Relaxed structures from a DFT study of gaseous SiH3(NiPr2); name: (diisopropylamino)silane (DIPAS)

They can include metastable forms and fragments. An ion may have rearranged or come apart. Learned potentials proposed many of the starting structures.

The neutral form of SiH3(NiPr2) (6 C, 17 H, 1 N and 1 Si atoms, singlet), relaxed in ωB97X-D3(BJ):
25
pbc="F F F"
Si -2.206 0.23 -0.011
H -2.799 -0.537 -1.151
H -2.687 1.631 -0.137
H -2.74 -0.376 1.237
C -0.2 -2.211 0.227
C 0.287 -0.825 0.661
C 0.306 -0.683 2.186
N -0.491 0.253 0.034
C 0.221 1.169 -0.866
C 1.299 1.971 -0.13
C 0.78 0.463 -2.107
H -1.234 -2.391 0.566
H -0.18 -2.305 -0.87
H 0.43 -3.005 0.658
H 1.325 -0.722 0.308
H -0.712 -0.776 2.598
H 0.7 0.303 2.475
H 0.933 -1.462 2.65
H -0.533 1.894 -1.217
H 2.101 1.317 0.249
H 0.862 2.507 0.725
H 1.764 2.707 -0.805
H -0.021 -0.069 -2.644
H 1.238 1.188 -2.799
H 1.556 -0.272 -1.837

The cation of SiH3(NiPr2) (6 C, 17 H, 1 N and 1 Si atoms, charge +1, doublet), relaxed in ωB97X-D3(BJ):
25
pbc="F F F"
Si -2.26 0.36 0.106
H -2.731 0.182 -1.282
H -2.393 1.75 0.587
H -2.766 -0.651 1.045
C -0.158 -2.247 0.233
C 0.322 -0.852 0.66
C 0.188 -0.616 2.172
N -0.453 0.158 -0.051
C 0.214 1.093 -0.96
C 1.209 1.965 -0.181
C 0.861 0.327 -2.123
H -1.202 -2.429 0.531
H -0.064 -2.389 -0.853
H 0.47 -2.998 0.734
H 1.373 -0.727 0.367
H -0.846 -0.759 2.517
H 0.527 0.391 2.452
H 0.821 -1.349 2.693
H -0.577 1.743 -1.367
H 2.049 1.376 0.216
H 0.715 2.495 0.647
H 1.619 2.716 -0.871
H 0.124 -0.291 -2.656
H 1.268 1.062 -2.832
H 1.69 -0.311 -1.784
